Relaxed structures from a DFT study of NF3 adsorbed on a free sheet of graphene

They can include metastable forms and reference structures, such as a clean host or a free molecule. Learned potentials proposed many of the starting structures, and made any amorphous part.

A slab (C50F3N), relaxed in r2SCAN+rVV10 with the first atom held:
54
Lattice="12.2736 0 0 -6.1368 10.6293 0 0 0 17" pbc="T T F"
C 0 0 5.001
C 2.455 0 4.996
C 4.909 0 4.984
C 7.364 0 4.979
C 9.819 0 4.982
C 0 1.417 5.001
C 2.455 1.417 4.995
C 4.91 1.417 4.984
C 7.364 1.417 4.981
C 9.819 1.417 4.988
C -1.227 2.126 4.994
C 1.227 2.126 4.997
C 3.682 2.126 4.988
C 6.137 2.126 4.981
C 8.591 2.126 4.984
C -1.227 3.543 4.99
C 1.227 3.543 4.991
C 3.682 3.543 4.985
C 6.137 3.543 4.981
C 8.592 3.543 4.984
C -2.455 4.252 4.985
C 0 4.252 4.988
C 2.455 4.252 4.985
C 4.909 4.252 4.982
C 7.364 4.252 4.982
C -2.455 5.669 4.984
C 0 5.669 4.984
C 2.455 5.669 4.981
C 4.909 5.669 4.981
C 7.364 5.669 4.983
C -3.682 6.378 4.985
C -1.227 6.378 4.983
C 1.227 6.378 4.981
C 3.682 6.378 4.98
C 6.137 6.378 4.983
C -3.682 7.795 4.988
C -1.227 7.795 4.983
C 1.227 7.795 4.979
C 3.682 7.795 4.979
C 6.137 7.795 4.986
C -4.91 8.504 4.992
C -2.455 8.504 4.987
C 0 8.504 4.98
C 2.455 8.504 4.978
C 4.909 8.504 4.982
C -4.909 9.921 4.998
C -2.455 9.921 4.989
C 0 9.921 4.981
C 2.455 9.921 4.978
C 4.909 9.921 4.985
F 3.819 9.371 8.029
F 5.963 9.378 8.044
N 4.887 10.244 8.126
F 4.877 10.548 9.473

A slab (C50F3N), relaxed in r2SCAN+rVV10 with the first atom held:
54
Lattice="12.2736 0 0 -6.1368 10.6293 0 0 0 17" pbc="T T F"
C 0 0 5.001
C 2.455 0 4.99
C 4.909 0 4.979
C 7.364 0 4.975
C 9.819 0 4.98
C 0 1.417 4.983
C 2.455 1.417 4.986
C 4.91 1.417 4.978
C 7.364 1.417 4.973
C 9.819 1.417 4.971
C -1.227 2.126 4.968
C 1.227 2.126 4.982
C 3.682 2.126 4.98
C 6.137 2.126 4.975
C 8.592 2.126 4.971
C -1.227 3.543 4.965
C 1.227 3.543 4.975
C 3.682 3.543 4.977
C 6.137 3.543 4.975
C 8.592 3.543 4.971
C -2.454 4.251 4.968
C 0 4.251 4.969
C 2.455 4.251 4.976
C 4.91 4.251 4.977
C 7.364 4.251 4.974
C -2.454 5.669 4.972
C 0 5.669 4.971
C 2.455 5.669 4.975
C 4.91 5.669 4.979
C 7.364 5.669 4.978
C -3.682 6.377 4.978
C -1.227 6.377 4.972
C 1.227 6.377 4.973
C 3.682 6.377 4.979
C 6.137 6.377 4.982
C -3.682 7.795 4.984
C -1.227 7.795 4.976
C 1.228 7.795 4.975
C 3.682 7.795 4.982
C 6.137 7.795 4.99
C -4.909 8.503 4.992
C -2.455 8.503 4.981
C 0 8.503 4.975
C 2.455 8.503 4.979
C 4.91 8.503 4.99
C -4.909 9.921 4.998
C -2.455 9.92 4.984
C 0 9.92 4.976
C 2.455 9.92 4.978
C 4.91 9.921 4.993
F 10.999 0.918 8.019
F -0.26 2.807 8.025
N 10.741 2.273 8.113
F 10.473 2.412 9.46
